Relaxed structures from a DFT study of interstitial H in amorphous In-Ga oxide (In:Ga = 3:1)

They can include metastable forms and reference structures, such as a clean host or a free molecule. Learned potentials proposed many of the starting structures, and made any amorphous part.

A periodic cell (Ga18HIn54O108, charge -1), relaxed in r2SCAN:
181
Lattice="13.272 0 0 0 13.272 0 0 0 13.272" pbc="T T T"
O 8.668 7.32 0.027
O 0.092 12.06 0.069
O 5.889 2.393 0.23
O 8.564 4.743 0.304
O 9.008 9.867 0.333
O 5.222 12.93 0.279
O 3.302 2.273 0.445
O 3.713 5.147 0.384
O 1.088 6.691 0.352
O 11.457 2.659 0.487
In 12.23 0.531 0.841
O 5.895 7.257 0.82
O 3.53 10.467 0.752
Ga 12.659 10.602 0.918
In 9.555 11.742 0.994
Ga 7.405 6.114 1.114
In 12.782 4.111 1.212
O 11.28 5.621 1.184
In 12.53 7.392 1.203
In 6.963 0.784 1.276
O 6.258 10.414 1.317
In 9.678 2.834 1.533
In 4.733 3.687 1.526
O 0.353 9.19 1.536
O 1.544 3.947 1.642
Ga 9.078 8.572 1.643
In 4.905 8.896 1.94
In 2.047 1.842 2.03
O 6.46 4.726 2.04
In 2.309 5.97 2.025
In 4.238 12.055 1.969
O 11.313 11.129 2.066
O 10.771 8.009 2.217
O 3.068 7.951 2.365
O 0.285 0.777 2.469
O 10.688 1.056 2.487
O 8.4 6.903 2.56
O 8.037 1.987 2.673
Ga 10.174 6.102 2.662
O 8.437 12.293 2.68
O 5.823 0.009 2.923
O 9.42 4.392 2.947
O 2.948 0.09 3.072
O 3.735 2.76 3.104
O 12.284 3.681 3.144
O 0.448 6.641 3.055
O 8.283 9.394 3.192
In 1.359 8.738 3.44
In 6.918 11.041 3.359
O 3.794 5.366 3.469
O 4.816 10.668 3.521
In 7.522 3.847 3.628
O 5.864 7.975 3.692
O 1.946 10.731 3.82
In 12.145 1.792 3.901
In 9.108 0.484 3.971
In 11.184 10.416 3.992
In 1.093 12.71 4.051
In 4.756 1.266 4.237
Ga 7.666 7.888 4.187
In 12.916 5.125 4.442
O 10.901 6.145 4.418
Ga 3.449 3.941 4.676
In 4.47 6.885 4.747
O 5.972 3.09 4.787
O 12.928 9.211 4.806
O 12.523 11.912 4.778
O 0.499 1.189 5.039
O 1.582 4.362 5.009
O 7.926 6.113 5.135
In 3.561 11.277 5.132
O 10.729 1.001 5.22
O 2.498 7.66 5.212
O 10.175 9.082 5.181
O 9.851 11.717 5.289
O 7.811 0.952 5.514
Ga 9.61 5.323 5.52
O 3.319 2.306 5.637
O 9.071 3.586 5.593
O 7.084 11.029 5.646
O 4.663 13.03 5.73
In 11.58 7.781 5.895
H 2.657 8.368 5.868
O 12.21 3.515 5.951
O 7.769 8.601 5.986
Ga 8.906 10.193 6.092
Ga 0.257 10.553 6.095
O 3.886 5.178 6.182
O 13.082 6.341 6.232
O 1.66 11.892 6.164
Ga 11.315 12.621 6.152
In 1.062 2.633 6.316
In 7.278 2.839 6.548
O 5.485 7.32 6.546
O 3.962 9.807 6.506
In 6.649 12.903 6.529
In 1.89 5.89 6.579
Ga 7.102 6.477 6.822
In 5.984 9.369 6.832
In 10.463 2.348 6.867
O 10.366 6.027 7.057
O 12.149 11.207 7.207
O 0.977 9.314 7.319
O 6.574 4.707 7.355
In 3.955 1.446 7.474
O 11.393 0.557 7.593
O 6.029 1.533 7.624
In 12.248 4.906 7.693
O 1.021 4.205 7.783
Ga 4.775 4.768 7.822
O 1.794 1.39 7.941
O 11.351 8.466 7.912
O 9.335 10.415 7.914
O 8.692 2.348 8.135
O 1.941 6.972 8.276
In 2.772 9.928 8.271
In 1.723 12.564 8.261
O 3.846 3.326 8.439
O 7.809 7.057 8.402
O 11.141 3.427 8.545
Ga 11.184 10.299 8.513
O 7.118 12.542 8.518
O 3.813 12.869 8.48
In 0.154 8.01 8.784
O 5.861 10.141 8.776
In 9.886 7.088 8.893
O 4.88 5.891 9.286
O 12.186 6.311 9.318
In 7.246 1.362 9.444
In 1.946 3.185 9.397
In 11.702 0.389 9.582
O 3.704 8.667 9.593
In 8.685 11.562 9.59
In 5.318 12.09 9.611
O 10.828 11.685 9.8
In 9.62 3.587 9.896
In 3.034 6.699 10.034
O 12.455 9.56 9.978
In 6.848 6.053 10.074
O 0.318 12.667 10.082
O 0.156 2.095 10.166
Ga 5.321 9.162 10.266
O 8.976 5.727 10.412
O 8.577 0.147 10.524
O 7.625 3.212 10.463
O 9.825 8.537 10.524
O 5.7 0.572 10.707
O 2.001 4.922 10.692
O 1.033 7.566 10.798
O 10.639 1.651 10.891
O 6.476 7.97 11.02
O 2.858 2.288 11.133
O 7.584 10.633 11.123
In 13.16 5.838 11.161
O 11.095 4.464 11.294
Ga 11.448 8.712 11.345
O 4.86 10.743 11.338
In 1.365 0.764 11.398
In 13.191 11.081 11.353
In 12.212 2.759 11.755
O 1.779 10.152 11.78
In 8.225 8.805 11.873
O 2.968 12.849 11.895
O 6.138 5.283 11.974
O 3.709 7.451 11.99
Ga 9.35 0.659 12.078
In 4.426 1.162 12.239
O 11.751 7.145 12.271
Ga 3.246 11.11 12.333
In 10.001 5.823 12.441
In 7.278 3.528 12.453
O 0.223 4.313 12.514
In 2.285 3.842 12.596
In 1.894 8.287 12.63
O 11.902 9.942 12.605
Ga 4.914 6.38 12.812
In 6.483 11.4 12.751
O 0.437 1.605 13.011
O 10.669 12.976 12.988
O 8.646 2.016 13.129
O 7.993 12.761 13.235

A periodic cell (Ga18HIn54O108, charge -1), relaxed in HSE06:
181
Lattice="13.272 0 0 0 13.272 0 0 0 13.272" pbc="T T T"
O 8.671 7.332 0.021
O 0.064 12.027 0.109
O 5.882 2.395 0.199
O 8.531 4.771 0.265
O 9.025 9.867 0.346
O 5.201 12.923 0.258
O 3.705 5.135 0.386
O 1.102 6.745 0.367
O 3.291 2.262 0.454
O 11.472 2.637 0.484
In 12.247 0.518 0.822
O 5.88 7.231 0.813
O 3.553 10.518 0.763
Ga 12.614 10.581 0.948
In 9.527 11.74 1.025
Ga 7.393 6.104 1.115
In 12.776 4.089 1.212
O 11.3 5.603 1.182
In 12.537 7.377 1.229
In 6.939 0.799 1.255
O 6.272 10.38 1.307
In 9.699 2.773 1.525
In 4.723 3.667 1.503
O 1.535 3.952 1.63
Ga 9.082 8.551 1.637
O 0.278 9.19 1.637
In 4.901 8.899 1.938
In 2.051 1.854 2.05
O 6.447 4.693 2.025
In 2.301 5.984 2.029
In 4.237 12.091 1.984
O 11.267 11.091 2.095
O 10.754 7.954 2.201
O 3.066 7.97 2.379
O 0.293 0.782 2.454
O 10.696 1.035 2.501
Ga 10.167 6.072 2.649
O 8.388 6.872 2.554
O 8.053 1.95 2.65
O 8.42 12.272 2.716
O 5.784 0.08 2.88
O 9.414 4.354 2.894
O 2.934 0.105 3.075
O 3.733 2.787 3.106
O 0.455 6.625 3.062
O 12.306 3.659 3.152
O 8.272 9.357 3.185
In 6.928 10.997 3.357
O 3.757 5.396 3.487
In 1.361 8.76 3.453
O 4.836 10.699 3.515
In 7.535 3.804 3.581
O 5.845 7.97 3.685
O 1.968 10.745 3.83
In 12.153 1.771 3.893
In 9.117 0.469 3.978
In 11.214 10.431 4.03
In 1.102 12.715 4.065
In 4.759 1.297 4.239
Ga 7.649 7.869 4.18
In 12.906 5.112 4.443
O 10.892 6.117 4.41
Ga 3.416 3.963 4.674
O 6.027 3.065 4.769
In 4.449 6.904 4.751
O 12.942 9.226 4.843
O 12.534 11.932 4.796
O 0.528 1.217 5.013
O 1.565 4.358 5.026
O 7.941 6.136 5.147
In 3.575 11.287 5.133
O 10.743 1.004 5.226
O 2.493 7.679 5.227
O 10.195 9.087 5.189
O 9.862 11.711 5.296
O 7.837 0.939 5.52
Ga 9.608 5.332 5.536
O 3.352 2.331 5.638
O 9.087 3.595 5.599
O 7.084 11.042 5.646
O 4.681 13.035 5.694
In 11.576 7.775 5.903
H 2.635 8.376 5.891
O 12.22 3.511 5.976
O 7.751 8.623 5.966
Ga 8.901 10.189 6.082
Ga 0.266 10.56 6.134
O 3.869 5.199 6.181
O 13.07 6.336 6.219
O 1.662 11.897 6.164
Ga 11.31 12.622 6.163
In 1.049 2.633 6.333
In 7.298 2.837 6.537
O 5.488 7.339 6.527
O 3.975 9.845 6.525
In 6.644 12.915 6.518
In 1.874 5.891 6.577
Ga 7.091 6.479 6.813
In 5.986 9.383 6.835
In 10.467 2.346 6.875
O 10.377 6.048 7.057
O 12.125 11.193 7.213
O 6.566 4.707 7.313
O 0.987 9.32 7.355
In 3.972 1.491 7.477
O 11.36 0.541 7.616
O 6.043 1.546 7.613
In 12.256 4.905 7.698
O 1.027 4.212 7.779
Ga 4.782 4.787 7.802
O 1.814 1.396 7.931
O 11.353 8.447 7.927
O 9.309 10.39 7.907
O 8.692 2.338 8.125
O 1.928 6.955 8.276
In 2.77 9.968 8.286
In 1.768 12.582 8.262
O 3.853 3.356 8.439
O 7.811 7.049 8.389
O 11.104 3.463 8.53
Ga 11.16 10.267 8.507
O 7.108 12.548 8.508
O 3.851 12.921 8.457
In 0.159 8.009 8.794
O 5.869 10.157 8.779
In 9.875 7.081 8.893
O 4.897 5.918 9.256
O 12.217 6.295 9.324
In 7.266 1.347 9.435
In 1.973 3.236 9.405
In 11.588 0.266 9.597
O 3.701 8.688 9.586
In 8.633 11.529 9.577
In 5.309 12.112 9.602
O 10.755 11.607 9.799
In 9.616 3.594 9.897
In 3.055 6.705 10.002
O 12.47 9.561 9.989
In 6.846 6.103 10.077
O 0.231 12.698 10.143
O 0.242 2.21 10.175
Ga 5.317 9.185 10.266
O 8.967 5.731 10.396
O 8.608 0.128 10.508
O 7.662 3.166 10.475
O 9.835 8.517 10.533
O 5.714 0.573 10.702
O 2.031 4.95 10.712
O 1.041 7.563 10.784
O 10.686 1.6 10.9
O 6.493 8.006 11.007
O 2.897 2.315 11.144
In 13.181 5.839 11.16
O 7.584 10.636 11.151
In 1.369 0.809 11.343
O 11.049 4.424 11.314
Ga 11.465 8.698 11.341
O 4.857 10.765 11.33
In 13.229 11.07 11.388
In 12.226 2.756 11.735
O 1.801 10.152 11.818
O 6.119 5.272 11.931
In 8.245 8.818 11.882
O 2.946 12.864 11.855
O 3.725 7.43 11.964
Ga 9.347 0.646 12.083
In 4.418 1.16 12.222
O 11.755 7.119 12.255
Ga 3.256 11.145 12.346
In 7.277 3.531 12.438
In 9.997 5.824 12.434
O 0.222 4.325 12.514
In 2.28 3.836 12.599
In 1.919 8.263 12.571
O 11.947 9.903 12.609
Ga 4.908 6.352 12.805
In 6.47 11.398 12.765
O 0.413 1.579 12.963
O 10.64 12.971 13.034
O 8.65 2.02 13.116
O 7.972 12.762 13.257

A periodic cell (Ga18In54O108), relaxed in r2SCAN:
180
Lattice="13.272 0 0 0 13.272 0 0 0 13.272" pbc="T T T"
O 8.668 7.274 0.031
O 0.125 12.04 0.001
In 2.176 8.537 0.07
O 5.871 2.352 0.155
O 5.184 12.89 0.211
O 8.574 4.69 0.293
O 1.092 6.728 0.325
O 9.025 9.818 0.334
O 3.29 2.238 0.393
O 11.443 2.628 0.445
O 3.705 5.134 0.363
O 3.485 10.38 0.67
In 12.223 0.507 0.788
O 5.928 7.226 0.838
Ga 12.716 10.595 0.911
In 9.577 11.694 0.974
Ga 7.421 6.058 1.107
In 6.949 0.776 1.218
In 12.761 4.078 1.161
O 11.299 5.61 1.18
In 12.543 7.403 1.174
O 6.198 10.443 1.281
In 9.661 2.808 1.478
In 4.739 3.653 1.454
O 1.53 3.902 1.573
Ga 9.094 8.521 1.639
O 0.444 9.202 1.581
In 4.277 11.973 1.909
In 2.067 1.805 2
O 6.463 4.668 2.014
In 2.284 5.901 2.009
In 5.016 8.822 1.989
O 3.027 7.984 2.133
O 11.38 11.136 2.053
O 10.797 7.99 2.214
O 0.306 0.732 2.407
O 10.699 1.03 2.446
O 8.033 1.947 2.631
O 8.42 6.841 2.567
Ga 10.186 6.051 2.653
O 8.519 12.216 2.703
O 9.433 4.335 2.932
O 5.84 13.24 2.878
O 2.974 0.021 3.028
O 3.748 2.744 3.056
O 12.314 3.655 3.112
O 0.486 6.64 3.092
O 8.204 9.325 3.138
In 6.941 11.041 3.331
O 3.756 5.383 3.481
O 4.836 10.619 3.493
In 7.531 3.799 3.606
In 1.423 8.633 3.622
O 5.844 7.88 3.728
In 12.161 1.757 3.839
In 9.13 0.473 3.933
O 1.969 10.681 3.888
In 11.264 10.429 3.978
In 1.117 12.68 4.002
In 4.777 1.251 4.195
Ga 7.661 7.836 4.18
In 12.881 5.096 4.436
O 10.873 6.116 4.421
Ga 3.471 3.912 4.656
O 5.963 3.082 4.767
In 4.439 6.863 4.835
O 12.584 11.9 4.776
O 12.985 9.183 4.923
O 0.524 1.167 4.98
O 1.576 4.312 4.966
O 10.213 9.087 5.101
In 3.606 11.288 5.108
O 10.745 1.01 5.186
O 7.868 6.093 5.168
O 9.934 11.722 5.283
O 2.562 7.706 5.355
O 7.822 0.976 5.462
Ga 9.568 5.334 5.54
O 3.33 2.271 5.595
O 9.045 3.595 5.607
O 7.177 11.046 5.597
O 4.681 13.034 5.709
O 12.216 3.522 5.947
In 11.54 7.754 5.903
O 7.848 8.588 5.95
Ga 8.977 10.205 6.035
Ga 11.379 12.647 6.126
O 3.894 5.141 6.2
O 13.066 6.329 6.218
Ga 0.301 10.526 6.156
O 1.678 11.871 6.203
In 1.023 2.629 6.28
In 7.245 2.84 6.548
In 1.863 5.84 6.481
O 4.248 10.022 6.54
In 6.687 12.911 6.47
O 5.449 7.398 6.635
In 10.455 2.347 6.836
Ga 7.043 6.455 6.858
In 6.19 9.42 6.879
O 10.353 6.067 7.05
O 12.208 11.251 7.237
In 3.913 1.368 7.44
O 6.526 4.697 7.399
In 2.997 8.692 7.429
O 11.529 0.608 7.535
O 5.983 1.498 7.583
O 1.089 9.567 7.599
In 12.239 4.92 7.716
O 1.015 4.213 7.772
O 1.759 1.41 7.888
Ga 4.723 4.731 7.888
O 11.392 8.498 7.895
O 9.336 10.399 7.878
O 8.665 2.287 8.108
In 1.569 12.595 8.143
O 2.004 6.978 8.181
O 3.835 3.246 8.436
O 7.786 7.071 8.405
O 11.084 3.448 8.509
Ga 11.178 10.331 8.505
O 7.073 12.528 8.464
O 3.61 12.743 8.475
In 0.145 8.07 8.827
O 6.056 10.118 8.828
In 9.879 7.075 8.911
O 4.805 5.871 9.34
O 12.172 6.32 9.332
In 7.188 1.326 9.42
In 1.937 3.19 9.374
O 3.749 8.645 9.405
In 11.722 0.376 9.538
In 5.236 12.023 9.491
In 8.625 11.536 9.554
O 10.769 11.746 9.726
In 9.562 3.554 9.868
O 0.426 12.507 9.944
O 12.377 9.598 9.998
O 0.081 1.96 10.103
In 6.805 6.04 10.07
In 2.979 6.816 10.178
Ga 5.307 9.122 10.202
O 7.559 3.19 10.417
O 8.928 5.713 10.399
O 8.459 0.097 10.545
O 9.804 8.512 10.53
O 5.578 0.526 10.581
O 2.024 4.932 10.685
O 1.039 7.614 10.692
O 10.6 1.589 10.844
O 6.429 7.944 11.037
O 2.783 2.259 11.097
O 7.638 10.6 11.149
In 13.245 5.939 11.209
In 1.331 0.703 11.344
O 10.99 4.383 11.276
O 4.857 10.717 11.258
Ga 11.412 8.711 11.371
In 0.036 10.96 11.352
In 12.173 2.739 11.694
O 1.814 10.015 11.849
O 2.938 12.805 11.828
In 8.198 8.754 11.881
Ga 9.338 0.614 12.04
O 6.137 5.285 12.001
O 3.691 7.557 12.111
In 4.389 1.126 12.171
Ga 3.259 11.07 12.227
O 11.724 7.123 12.264
In 7.274 3.511 12.416
O 0.185 4.301 12.45
In 9.991 5.791 12.411
In 2.261 3.824 12.569
O 11.945 9.891 12.641
In 6.484 11.39 12.688
Ga 4.909 6.404 12.81
O 0.396 1.58 12.928
O 10.659 12.936 12.957
O 8.62 1.974 13.086
O 7.988 12.716 13.257
